Relaxed structures from a DFT study of interstitial Au at the coherent twin boundary on (111) in Si (Fd-3m)

They can include metastable forms, forms that only their symmetry keeps from distorting, and reference structures, such as a clean host or a free molecule. Many lattices were held, and may come from another functional. Learned potentials proposed many of the starting structures, and made any amorphous part.

A periodic cell with the fault and a point defect at one site (1 Au and 288 Si atoms, charge +1), relaxed in r2SCAN:
289
Lattice="11.54 -6.6626 0 0 13.3252 0 0 0 37.7229" pbc="T T T"
Si 5.773 -3.333 0
Si 9.614 -3.33 -0.003
Si 3.872 -0.014 0.025
Si 7.697 -0.001 0
Si 5.772 3.333 -0.002
Si 9.614 3.33 0
Si 1.923 3.361 0.025
Si 11.515 6.649 0.024
Si 0 6.666 0
Si 3.847 6.667 0
Si 7.69 6.661 0
Si 1.923 9.991 -0.003
Si 5.771 -3.332 2.356
Si 9.615 -3.331 2.353
Si 3.855 -0.005 2.375
Si 7.695 -0.001 2.355
Si 1.923 3.341 2.375
Si 5.771 3.332 2.353
Si 9.615 3.33 2.355
Si 0 6.664 2.355
Si 3.846 6.664 2.355
Si 7.691 6.662 2.355
Si 11.531 6.658 2.375
Si 1.923 9.993 2.353
Si 7.694 -4.443 3.138
Si 11.537 -4.44 3.141
Si 5.778 -1.115 3.148
Si 9.618 -1.11 3.138
Si 3.849 2.222 3.141
Si 7.693 2.22 3.138
Si 9.609 5.548 3.148
Si 1.923 5.561 3.148
Si 5.769 5.552 3.138
Si -0.001 8.885 3.138
Si 3.847 8.885 3.138
Si 1.923 12.212 3.141
Si 7.693 -4.442 5.492
Si 11.539 -4.441 5.494
Si 5.773 -1.113 5.499
Si 9.617 -1.111 5.492
Si 3.847 2.221 5.495
Si 7.693 2.22 5.492
Si 1.923 5.556 5.499
Si 5.769 5.552 5.492
Si 9.613 5.55 5.499
Si -0.001 8.884 5.492
Si 3.846 8.884 5.492
Si 1.923 12.213 5.494
Si 9.616 -5.553 6.276
Si 3.847 -2.222 6.276
Si 7.696 -2.223 6.277
Si 1.923 1.11 6.273
Si 5.771 1.11 6.276
Si 9.617 1.11 6.273
Si 0 4.442 6.276
Si 3.847 4.442 6.276
Si 7.69 4.44 6.277
Si 1.923 7.776 6.277
Si 5.77 7.773 6.273
Si -0.001 11.104 6.276
Si 9.616 -5.553 8.627
Si 3.846 -2.222 8.627
Si 7.694 -2.222 8.628
Si 1.923 1.11 8.625
Si 5.77 1.11 8.627
Si 9.616 1.11 8.625
Si -0.001 4.442 8.627
Si 3.847 4.441 8.627
Si 7.692 4.44 8.628
Si 1.923 7.774 8.628
Si 5.77 7.773 8.625
Si 0 11.104 8.627
Si 5.77 -3.332 9.411
Si 9.617 -3.332 9.413
Si 0 0 9.411
Si 3.847 0 9.411
Si 7.694 -0.001 9.411
Si 1.923 3.331 9.411
Si 5.769 3.33 9.413
Si 9.616 3.331 9.411
Si 0 6.663 9.411
Si 3.847 6.663 9.411
Si 7.693 6.662 9.411
Si 1.923 9.994 9.413
Si 5.77 -3.332 11.784
Si 9.617 -3.332 11.785
Si 0 -0.001 11.783
Si 3.847 0 11.783
Si 7.694 0 11.784
Si 1.923 3.331 11.783
Si 5.77 3.331 11.785
Si 9.617 3.331 11.784
Si 0 6.662 11.784
Si 3.847 6.662 11.784
Si 7.693 6.662 11.783
Si 1.923 9.994 11.785
Si 9.617 -5.553 12.568
Si 3.847 -2.221 12.568
Si 7.693 -2.221 12.568
Si 1.923 1.11 12.568
Si 5.77 1.109 12.568
Si 9.617 1.11 12.568
Si 0 4.441 12.568
Si 3.846 4.441 12.568
Si 7.693 4.441 12.568
Si 1.923 7.772 12.568
Si 5.77 7.772 12.568
Si 0 11.104 12.568
Si 9.617 -5.553 14.92
Si 3.847 -2.221 14.92
Si 7.694 -2.221 14.92
Si 1.924 1.11 14.92
Si 5.77 1.11 14.92
Si 9.617 1.11 14.92
Si 0.001 4.441 14.92
Si 3.847 4.441 14.92
Si 7.694 4.441 14.92
Si 1.924 7.772 14.92
Si 5.77 7.773 14.92
Si 0 11.104 14.92
Si 7.694 -4.442 15.7
Si 1.924 -1.111 15.701
Si 5.77 -1.111 15.701
Si 9.617 -1.111 15.7
Si 0 2.22 15.701
Si 3.847 2.22 15.701
Si 7.693 2.22 15.7
Si 1.924 5.551 15.701
Si 5.77 5.552 15.7
Si 9.617 5.552 15.701
Si 0 8.883 15.7
Si 3.847 8.883 15.7
Si 7.694 -4.442 18.054
Si 1.924 -1.11 18.054
Si 5.77 -1.11 18.054
Si 9.617 -1.111 18.054
Si 0.001 2.221 18.054
Si 3.847 2.221 18.054
Si 7.694 2.221 18.054
Si 1.924 5.552 18.054
Si 5.77 5.552 18.054
Si 9.618 5.552 18.054
Si 0.001 8.883 18.054
Si 3.847 8.884 18.054
Si 5.77 -3.331 18.835
Si 9.617 -3.332 18.836
Si 0.001 0 18.837
Si 3.847 0 18.837
Si 7.694 0 18.835
Si 1.924 3.331 18.837
Si 5.77 3.331 18.836
Si 9.617 3.331 18.835
Si 0.001 6.662 18.835
Si 3.847 6.662 18.835
Si 7.694 6.662 18.835
Si 1.924 9.994 18.835
Si 5.771 -3.331 21.188
Si 9.618 -3.331 21.189
Si 0.001 0 21.191
Si 3.847 0 21.191
Si 7.694 0 21.188
Si 1.924 3.331 21.191
Si 5.77 3.331 21.189
Si 9.617 3.332 21.188
Si 0.001 6.663 21.188
Si 3.847 6.663 21.188
Si 7.694 6.662 21.188
Si 1.924 9.995 21.189
Si 9.616 -5.552 21.971
Si 3.848 -2.221 21.971
Si 7.694 -2.221 21.97
Si 1.924 1.111 21.974
Si 5.771 1.11 21.971
Si 9.617 1.111 21.968
Si 0 4.443 21.971
Si 3.847 4.443 21.971
Si 7.693 4.442 21.97
Si 1.924 7.774 21.97
Si 5.77 7.773 21.968
Si 0 11.104 21.971
Si 9.615 -5.553 24.324
Si 3.849 -2.222 24.324
Si 7.695 -2.221 24.324
Si 1.924 1.111 24.33
Si 5.773 1.11 24.324
Si 9.618 1.111 24.32
Si 0.001 4.445 24.324
Si 3.848 4.445 24.324
Si 7.693 4.442 24.323
Si 11.539 4.441 24.324
Si 1.924 7.775 24.324
Si 5.771 7.774 24.32
Si 7.692 -4.442 25.105
Si 11.537 -4.439 25.103
Si 5.772 -1.111 25.106
Si 9.617 -1.108 25.105
Si 3.851 2.224 25.103
Si 7.696 2.221 25.104
Si 1.924 5.555 25.106
Si 5.771 5.555 25.104
Si 9.615 5.552 25.106
Si -0.001 8.883 25.105
Si 3.849 8.882 25.105
Si 1.924 12.211 25.103
Si 11.536 -4.438 27.455
Si 5.776 -1.112 27.458
Si 9.616 -1.103 27.457
Si 3.853 2.225 27.455
Si 7.702 2.22 27.456
Si 11.536 2.216 27.457
Si 1.924 5.558 27.458
Si 5.773 5.561 27.456
Si 9.613 5.55 27.458
Si 3.853 8.879 27.457
Si 7.688 8.883 27.457
Si 1.924 12.209 27.455
Si 9.608 -3.325 28.232
Si 0.001 0.001 28.224
Si 3.846 0.001 28.223
Si 1.924 3.331 28.223
Si 5.782 3.338 28.23
Si 1.924 9.983 28.232
Si 5.769 -3.331 28.253
Si 7.693 0.003 28.253
Si 9.62 3.332 28.253
Si 0 6.662 28.253
Si 3.849 6.661 28.253
Si 7.695 6.666 28.253
Si 9.538 -3.284 30.6
Si 3.885 -0.019 30.591
Si 7.692 0.007 30.627
Si 11.537 -0.004 30.627
Si 9.626 3.33 30.627
Si 1.926 3.374 30.591
Si 5.858 3.382 30.597
Si 11.504 6.642 30.592
Si 3.852 6.658 30.627
Si 7.697 6.671 30.627
Si 1.925 9.902 30.6
Si 5.764 9.994 30.627
Si 11.446 -4.388 31.378
Si 5.787 -1.118 31.432
Si 9.611 -1.09 31.433
Si 7.717 2.218 31.433
Si 11.529 2.206 31.432
Si 3.951 2.282 31.372
Si 9.601 5.544 31.432
Si 1.924 5.571 31.432
Si 5.779 5.574 31.433
Si 3.861 8.869 31.433
Si 7.675 8.882 31.432
Si 1.923 12.106 31.378
Au 1.939 1.119 32.309
Si 7.687 -4.439 33.787
Si 11.501 -4.421 33.829
Si 5.776 -1.114 33.783
Si 9.611 -1.106 33.787
Si 3.886 2.244 33.828
Si 7.7 2.223 33.787
Si 11.539 2.214 33.787
Si 9.61 5.549 33.783
Si 1.923 5.559 33.783
Si 5.775 5.557 33.787
Si 3.847 8.877 33.787
Si 1.922 12.171 33.829
Si 3.868 -2.231 34.582
Si 7.696 -2.222 34.578
Si 5.791 1.097 34.582
Si 9.617 1.11 34.578
Si 7.69 4.44 34.578
Si 11.517 4.43 34.582
Si 0.001 4.466 34.582
Si 3.845 4.467 34.582
Si 1.923 7.776 34.578
Si 5.77 7.774 34.578
Si 9.595 7.76 34.582
Si 1.921 1.109 34.761
Si 7.691 -2.22 36.933
Si 11.536 -2.216 36.938
Si 5.776 1.112 36.938
Si 9.617 1.111 36.934
Si 3.851 4.447 36.938
Si 7.694 4.443 36.933
Si 11.538 4.436 36.938
Si 1.923 7.772 36.933
Si 5.77 7.773 36.934
Si 9.61 7.774 36.938
Si 3.848 11.099 36.938
Si 1.924 1.111 37.082

A periodic cell with the fault and a point defect at one site (1 Au and 288 Si atoms, charge +1), relaxed in r2SCAN:
289
Lattice="11.54 -6.6626 0 0 13.3252 0 0 0 37.7229" pbc="T T T"
Si 5.773 -3.334 0.004
Si 9.619 -3.332 0.009
Si 7.697 -0.001 0.004
Si 5.768 3.331 0.01
Si 9.614 3.329 0.004
Si -0.001 6.667 0.004
Si 3.848 6.667 0.004
Si 7.69 6.662 0.004
Si 1.924 9.997 0.01
Si 0.003 0.001 2.35
Si 3.844 0.002 2.349
Si 1.924 3.328 2.349
Si 5.771 -3.332 2.357
Si 9.618 -3.332 2.361
Si 7.695 0 2.357
Si 5.769 3.331 2.362
Si 9.616 3.33 2.357
Si 0 6.664 2.357
Si 3.848 6.664 2.357
Si 7.692 6.663 2.357
Si 1.924 9.995 2.362
Si 7.694 -4.442 3.14
Si 1.924 -1.108 3.138
Si 5.769 -1.109 3.133
Si 9.618 -1.11 3.14
Si 0.002 2.22 3.138
Si 3.845 2.22 3.138
Si 7.694 2.22 3.14
Si 1.924 5.551 3.133
Si 5.77 5.553 3.14
Si 9.618 5.553 3.133
Si 0 8.884 3.14
Si 3.848 8.884 3.141
Si 7.693 -4.442 5.493
Si 1.924 -1.11 5.492
Si 5.769 -1.11 5.489
Si 9.617 -1.11 5.493
Si 0.001 2.22 5.492
Si 3.846 2.22 5.492
Si 7.694 2.22 5.493
Si 1.924 5.551 5.489
Si 5.77 5.552 5.493
Si 9.618 5.553 5.489
Si 0 8.883 5.493
Si 3.847 8.883 5.494
Si 9.618 -5.552 6.272
Si 3.847 -2.22 6.273
Si 7.693 -2.22 6.272
Si 1.924 1.11 6.275
Si 5.77 1.11 6.272
Si 9.617 1.11 6.275
Si 0.001 4.441 6.272
Si 3.847 4.441 6.272
Si 7.695 4.442 6.272
Si 1.924 7.772 6.272
Si 5.77 7.773 6.275
Si 0 11.105 6.272
Si 9.617 -5.553 8.624
Si 3.847 -2.221 8.624
Si 7.693 -2.221 8.624
Si 1.923 1.11 8.626
Si 5.77 1.11 8.624
Si 9.617 1.11 8.626
Si 0 4.441 8.624
Si 3.846 4.441 8.624
Si 7.694 4.442 8.624
Si 1.923 7.772 8.624
Si 5.77 7.773 8.626
Si 0 11.104 8.624
Si 5.77 -3.331 9.41
Si 9.617 -3.332 9.408
Si 0 0 9.41
Si 3.847 0 9.41
Si 7.693 0 9.41
Si 1.924 3.331 9.41
Si 5.771 3.331 9.409
Si 9.617 3.331 9.41
Si 0 6.662 9.41
Si 3.847 6.662 9.41
Si 7.694 6.662 9.41
Si 1.924 9.993 9.408
Si 5.77 -3.332 11.783
Si 9.617 -3.332 11.781
Si 0 -0.001 11.783
Si 3.847 -0.001 11.782
Si 7.694 -0.001 11.782
Si 1.924 3.331 11.782
Si 5.771 3.331 11.782
Si 9.617 3.331 11.782
Si 0 6.662 11.783
Si 3.847 6.662 11.782
Si 7.694 6.662 11.782
Si 1.924 9.993 11.781
Si 9.617 -5.553 12.567
Si 3.847 -2.222 12.567
Si 7.694 -2.222 12.567
Si 1.924 1.11 12.567
Si 5.77 1.11 12.567
Si 9.617 1.11 12.567
Si 0 4.441 12.567
Si 3.847 4.441 12.567
Si 7.694 4.441 12.567
Si 1.924 7.772 12.567
Si 5.77 7.772 12.567
Si 0 11.103 12.567
Si 9.617 -5.552 14.919
Si 3.847 -2.221 14.919
Si 7.694 -2.221 14.919
Si 1.924 1.11 14.918
Si 5.771 1.11 14.919
Si 9.617 1.11 14.919
Si 0 4.441 14.919
Si 3.848 4.441 14.919
Si 7.694 4.441 14.919
Si 1.924 7.772 14.919
Si 5.771 7.773 14.919
Si 0.001 11.104 14.919
Si 7.693 -4.442 15.7
Si 1.924 -1.111 15.7
Si 5.77 -1.111 15.7
Si 9.617 -1.111 15.7
Si 0.001 2.22 15.7
Si 3.847 2.22 15.7
Si 7.694 2.22 15.7
Si 1.924 5.551 15.7
Si 5.771 5.552 15.7
Si 9.618 5.552 15.7
Si 0 8.883 15.7
Si 3.847 8.883 15.7
Si 7.693 -4.442 18.054
Si 1.924 -1.11 18.053
Si 5.77 -1.11 18.053
Si 9.617 -1.111 18.054
Si 0.001 2.22 18.053
Si 3.846 2.22 18.053
Si 7.694 2.221 18.054
Si 1.924 5.551 18.053
Si 5.771 5.552 18.054
Si 9.618 5.552 18.053
Si 0.001 8.883 18.054
Si 3.847 8.883 18.054
Si 5.77 -3.331 18.835
Si 9.618 -3.332 18.834
Si 0.001 0 18.837
Si 3.847 0 18.837
Si 7.693 0 18.835
Si 1.924 3.33 18.837
Si 5.77 3.33 18.834
Si 9.618 3.332 18.835
Si 0.001 6.661 18.835
Si 3.847 6.661 18.835
Si 7.695 6.662 18.835
Si 1.924 9.994 18.834
Si 5.77 -3.33 21.189
Si 9.619 -3.332 21.187
Si 0.001 0 21.192
Si 3.846 0 21.192
Si 7.692 0 21.189
Si 1.924 3.33 21.192
Si 5.769 3.33 21.187
Si 9.618 3.333 21.189
Si 0.001 6.661 21.189
Si 3.846 6.661 21.189
Si 7.695 6.663 21.189
Si 1.924 9.996 21.187
Si 9.618 -5.551 21.974
Si 3.845 -2.22 21.974
Si 7.696 -2.223 21.967
Si 1.924 1.11 21.977
Si 5.769 1.111 21.974
Si 9.617 1.11 21.966
Si 0 4.44 21.974
Si 3.847 4.44 21.974
Si 7.691 4.44 21.967
Si 1.924 7.776 21.967
Si 5.77 7.773 21.966
Si 0.002 11.105 21.974
Si 9.618 -5.551 24.329
Si 3.846 -2.22 24.329
Si 7.7 -2.224 24.319
Si 1.924 1.111 24.333
Si 5.769 1.111 24.329
Si 9.617 1.111 24.317
Si 0 4.441 24.329
Si 3.847 4.441 24.329
Si 7.687 4.438 24.319
Si 1.924 7.781 24.319
Si 5.77 7.773 24.317
Si 0.001 11.105 24.329
Si 1.924 -1.108 25.12
Si 5.778 -1.115 25.094
Si 9.618 -1.107 25.105
Si 0.002 2.22 25.12
Si 3.845 2.22 25.121
Si 7.696 2.218 25.105
Si 11.536 2.22 25.105
Si 9.609 5.548 25.094
Si 1.924 5.561 25.094
Si 5.769 5.556 25.105
Si 3.851 8.882 25.105
Si 7.691 8.881 25.105
Si 5.794 -1.124 27.441
Si 9.594 5.539 27.441
Si 1.924 5.58 27.441
Si 1.924 -1.109 27.478
Si 9.619 -1.1 27.457
Si 0.001 2.221 27.478
Si 3.846 2.221 27.478
Si 7.701 2.215 27.457
Si 11.532 2.218 27.457
Si 5.769 5.562 27.457
Si 3.856 8.88 27.457
Si 7.686 8.878 27.457
Si 9.607 -3.325 28.221
Si 3.88 -0.019 28.235
Si 5.781 3.338 28.221
Si 1.923 3.37 28.235
Si 11.507 6.643 28.235
Si 1.924 9.982 28.221
Si 5.773 -3.332 28.257
Si 7.696 -0.001 28.257
Si 9.615 3.331 28.257
Si 0.001 6.665 28.257
Si 3.847 6.665 28.257
Si 7.692 6.662 28.257
Si 9.538 -3.287 30.581
Si 4.015 -0.099 30.601
Si 7.711 0.007 30.634
Si 11.528 0.01 30.634
Si 9.614 3.316 30.634
Si 5.847 3.376 30.581
Si 1.92 3.528 30.601
Si 11.374 6.565 30.6
Si 3.862 6.675 30.634
Si 7.678 6.669 30.634
Si 1.922 9.903 30.581
Si 5.772 9.979 30.634
Au 1.924 1.112 30.87
Si 9.619 -1.1 31.437
Si 7.703 2.215 31.437
Si 11.529 2.216 31.437
Si 5.77 5.564 31.437
Si 3.858 8.881 31.437
Si 7.683 8.877 31.437
Si 11.394 -4.354 31.463
Si 5.866 -1.163 31.496
Si 3.994 2.306 31.464
Si 9.524 5.5 31.496
Si 1.926 5.663 31.496
Si 1.924 12.045 31.462
Si 7.69 -4.439 33.793
Si 11.517 -4.428 33.81
Si 5.777 -1.114 33.836
Si 9.613 -1.109 33.793
Si 3.87 2.234 33.81
Si 7.697 2.224 33.793
Si 9.61 5.549 33.836
Si 1.924 5.561 33.836
Si 5.774 5.554 33.793
Si 0.001 8.88 33.793
Si 3.847 8.88 33.793
Si 1.923 12.189 33.809
Si 1.923 1.111 34.545
Si 7.703 -2.226 34.596
Si 11.532 -2.211 34.596
Si 5.783 1.114 34.596
Si 9.617 1.111 34.579
Si 7.684 4.437 34.596
Si 11.537 4.43 34.596
Si 3.856 4.451 34.596
Si 1.924 7.784 34.597
Si 5.77 7.774 34.58
Si 9.605 7.777 34.596
Si 3.85 11.093 34.596
Si 7.698 -2.223 36.949
Si 11.538 -2.217 36.948
Si 1.923 1.111 36.913
Si 5.774 1.111 36.948
Si 9.617 1.111 36.936
Si 3.849 4.446 36.948
Si 7.689 4.439 36.949
Si 11.538 4.438 36.948
Si 1.924 7.779 36.949
Si 5.77 7.773 36.936
Si 9.613 7.773 36.948
Si 3.849 11.101 36.948
Si 0.003 0.002 37.715
Si 3.845 0.002 37.715
Si 1.924 3.329 37.715

A periodic cell with the fault and a point defect at one site (1 Au and 288 Si atoms, charge +1), relaxed in r2SCAN:
289
Lattice="11.54 -6.6626 0 0 13.3252 0 0 0 37.7229" pbc="T T T"
Si 11.535 -6.656 2.322
Si 9.604 -3.323 2.311
Si 3.847 -0.038 2.301
Si 7.699 0.007 2.322
Si 1.91 3.345 2.303
Si 5.783 3.344 2.303
Si 9.63 3.34 2.311
Si 0 6.663 2.32
Si 3.847 6.674 2.327
Si 7.694 6.662 2.32
Si 1.922 9.987 2.314
Si 5.771 9.987 2.314
Si 3.846 2.2 2.993
Si 11.527 -4.427 3.09
Si 5.781 -1.121 3.095
Si 9.618 -1.107 3.109
Si 7.707 2.235 3.09
Si 1.926 5.56 3.108
Si 5.768 5.56 3.108
Si 9.616 5.556 3.109
Si 0.002 8.881 3.107
Si 3.847 8.895 3.117
Si 7.692 8.881 3.107
Si 1.912 12.204 3.096
Si 3.848 2.315 5.307
Si 11.456 -4.353 5.441
Si 5.799 -1.122 5.447
Si 7.779 2.31 5.441
Si 1.894 12.203 5.448
Si 9.608 -1.091 5.465
Si 1.923 5.585 5.463
Si 5.77 5.585 5.463
Si 9.625 5.572 5.465
Si 0.008 8.882 5.463
Si 3.847 8.918 5.476
Si 7.685 8.882 5.463
Si 1.761 1.113 6.169
Si 5.932 1.115 6.163
Si 3.847 4.478 6.238
Si 9.601 -5.541 6.262
Si 3.847 -2.179 6.274
Si 7.707 -2.233 6.256
Si 11.537 -2.165 6.274
Si 9.633 1.121 6.263
Si 11.526 4.429 6.256
Si 7.696 4.498 6.274
Si 1.932 7.796 6.263
Si 5.762 7.796 6.263
Au 3.85 1.139 7.451
Si 7.696 -2.282 8.61
Si 11.525 -2.212 8.627
Si 9.633 1.097 8.618
Si 3.846 4.393 8.608
Si 11.537 4.381 8.61
Si 7.707 4.451 8.627
Si 1.932 7.746 8.617
Si 5.761 7.746 8.617
Si 9.6 7.76 8.618
Si 3.846 11.065 8.642
Si 1.754 1.097 8.711
Si 5.939 1.099 8.713
Si 9.626 -3.355 9.421
Si 7.782 -0.094 9.447
Si 1.891 3.335 9.439
Si 5.802 3.337 9.44
Si 9.608 3.307 9.421
Si 3.846 6.624 9.408
Si 11.451 6.569 9.447
Si 0.009 6.662 9.422
Si 7.685 6.662 9.422
Si 1.924 9.957 9.422
Si 5.769 9.957 9.422
Si 3.845 -0.099 9.574
Si 9.62 -3.337 11.796
Si 7.707 -0.019 11.816
Si 1.917 3.342 11.811
Si 5.776 3.343 11.811
Si 9.613 3.325 11.796
Si 11.526 6.644 11.816
Si 0.002 6.666 11.796
Si 3.846 6.656 11.786
Si 7.691 6.666 11.796
Si 1.922 9.99 11.796
Si 5.77 9.99 11.796
Si 3.846 0.027 11.906
Si 7.695 -2.237 12.595
Si 11.533 -2.215 12.591
Si 1.895 1.124 12.605
Si 5.797 1.124 12.605
Si 9.622 1.109 12.592
Si 3.846 4.443 12.591
Si 7.699 4.448 12.591
Si 11.537 4.426 12.595
Si 1.928 7.769 12.583
Si 5.764 7.769 12.583
Si 9.611 7.772 12.593
Si 3.846 11.095 12.594
Si 7.694 -2.229 14.946
Si 11.537 -2.22 14.943
Si 9.618 1.108 14.945
Si 3.846 4.44 14.943
Si 7.696 4.443 14.943
Si 1.926 7.769 14.937
Si 5.767 7.769 14.937
Si 9.615 7.771 14.945
Si -0.001 11.096 14.946
Si 3.846 11.1 14.947
Si 1.912 1.113 14.954
Si 5.781 1.113 14.954
Si 11.532 -4.438 15.732
Si 5.772 -1.113 15.723
Si 9.614 -1.112 15.726
Si 3.846 2.218 15.721
Si 7.701 2.224 15.731
Si 1.923 5.55 15.723
Si 5.77 5.55 15.723
Si 9.619 5.55 15.726
Si 0.003 8.876 15.726
Si 3.846 8.879 15.725
Si 7.69 8.877 15.726
Si 1.921 12.212 15.723
Si 11.537 -4.441 18.083
Si 5.77 -1.112 18.077
Si 9.615 -1.112 18.079
Si 3.847 2.219 18.076
Si 7.696 2.222 18.083
Si 1.923 5.551 18.077
Si 5.77 5.551 18.077
Si 9.618 5.551 18.079
Si 0.002 8.88 18.079
Si 3.847 8.881 18.078
Si 7.692 8.88 18.079
Si 1.923 12.213 18.077
Si 9.613 -3.332 18.862
Si 0 -0.001 18.86
Si 3.846 -0.002 18.858
Si 7.693 -0.001 18.86
Si 1.923 3.33 18.858
Si 5.77 3.33 18.859
Si 9.62 3.331 18.862
Si 0 6.66 18.86
Si 3.846 6.661 18.859
Si 7.693 6.66 18.86
Si 1.923 9.992 18.859
Si 5.769 9.992 18.86
Si 5.77 -3.332 21.213
Si 9.615 -3.332 21.214
Si 0 -0.001 21.213
Si 3.847 -0.001 21.211
Si 7.693 -0.001 21.213
Si 1.924 3.331 21.212
Si 5.77 3.331 21.212
Si 9.618 3.331 21.214
Si 0 6.661 21.213
Si 3.847 6.662 21.212
Si 7.693 6.661 21.213
Si 1.923 9.993 21.213
Si 9.616 -5.553 21.994
Si 3.846 -2.222 21.993
Si 7.692 -2.221 21.995
Si 1.924 1.11 21.993
Si 5.769 1.11 21.993
Si 9.617 1.109 21.994
Si 0 4.44 21.994
Si 3.846 4.441 21.994
Si 7.693 4.44 21.994
Si 1.923 7.772 21.993
Si 5.77 7.772 21.993
Si 0.001 11.104 21.995
Si 9.617 -5.552 24.347
Si 3.847 -2.221 24.346
Si 7.693 -2.22 24.348
Si 1.924 1.111 24.346
Si 5.77 1.111 24.346
Si 9.617 1.111 24.347
Si 0 4.442 24.346
Si 3.847 4.442 24.347
Si 7.693 4.442 24.346
Si 1.923 7.773 24.347
Si 5.77 7.773 24.347
Si 0.001 11.105 24.347
Si 7.693 -4.442 25.127
Si 1.924 -1.11 25.127
Si 5.769 -1.11 25.127
Si 9.617 -1.11 25.127
Si 0 2.221 25.127
Si 3.847 2.221 25.127
Si 7.693 2.221 25.127
Si 1.923 5.552 25.127
Si 5.77 5.552 25.127
Si 9.617 5.552 25.127
Si 0 8.884 25.127
Si 3.847 8.884 25.127
Si 7.694 -4.44 27.478
Si 1.924 -1.109 27.478
Si 5.77 -1.109 27.478
Si 9.617 -1.109 27.478
Si 0 2.223 27.478
Si 3.847 2.223 27.478
Si 7.694 2.223 27.478
Si 1.923 5.554 27.478
Si 5.771 5.553 27.478
Si 9.617 5.554 27.478
Si 0 8.885 27.478
Si 3.847 8.885 27.478
Si 5.77 -3.33 28.262
Si 9.617 -3.33 28.263
Si 0 0.002 28.262
Si 3.847 0.002 28.263
Si 7.693 0.002 28.262
Si 1.923 3.333 28.263
Si 5.77 3.333 28.263
Si 9.617 3.333 28.263
Si 0 6.664 28.263
Si 3.847 6.664 28.261
Si 7.694 6.664 28.263
Si 1.924 9.995 28.262
Si 5.77 -3.329 30.634
Si 9.617 -3.329 30.635
Si 0.001 0.003 30.633
Si 3.847 0.003 30.634
Si 7.693 0.003 30.633
Si 1.923 3.334 30.635
Si 5.77 3.334 30.635
Si 9.617 3.334 30.635
Si 0 6.665 30.635
Si 3.847 6.664 30.633
Si 7.694 6.666 30.634
Si 1.924 9.996 30.634
Si 7.694 -4.439 31.419
Si 1.924 -1.107 31.417
Si 5.77 -1.107 31.417
Si 9.616 -1.107 31.417
Si 0 2.223 31.419
Si 3.847 2.224 31.42
Si 7.694 2.223 31.419
Si 1.924 5.555 31.418
Si 5.77 5.555 31.418
Si 9.618 5.556 31.417
Si 0.001 8.887 31.419
Si 3.847 8.885 31.417
Si 7.693 -4.438 33.771
Si 1.924 -1.107 33.768
Si 5.769 -1.107 33.768
Si 9.615 -1.106 33.768
Si -0.001 2.224 33.77
Si 3.847 2.225 33.772
Si 7.694 2.224 33.77
Si 1.923 5.555 33.769
Si 5.771 5.555 33.768
Si 9.619 5.557 33.768
Si 0 8.887 33.771
Si 3.847 8.883 33.767
Si 3.847 -2.221 34.545
Si 7.692 -2.216 34.55
Si 11.538 -2.216 34.546
Si 7.696 4.446 34.546
Si 0.002 11.109 34.55
Si 9.616 -5.549 34.551
Si 1.923 1.114 34.551
Si 5.771 1.114 34.551
Si 9.617 1.114 34.551
Si 3.847 4.447 34.551
Si 1.923 7.775 34.551
Si 5.77 7.775 34.55
Si 9.615 -5.547 36.905
Si 7.69 -2.214 36.903
Si 11.534 -2.214 36.898
Si 1.922 1.114 36.905
Si 5.771 1.114 36.905
Si 9.618 1.115 36.905
Si 7.7 4.448 36.898
Si 3.847 4.451 36.905
Si 1.923 7.774 36.904
Si 5.771 7.774 36.904
Si 0.004 11.111 36.903
Si 3.847 11.099 36.896
Si 11.539 -6.656 37.69
Si 5.77 -3.331 37.684
Si 9.611 -3.325 37.682
Si 3.847 -0.007 37.673
Si 7.695 0.007 37.69
Si 1.918 3.34 37.674
Si 5.776 3.34 37.674
Si 9.622 3.338 37.681
Si 0 6.666 37.688
Si 3.847 6.67 37.693
Si 7.694 6.666 37.688
Si 1.923 9.994 37.684
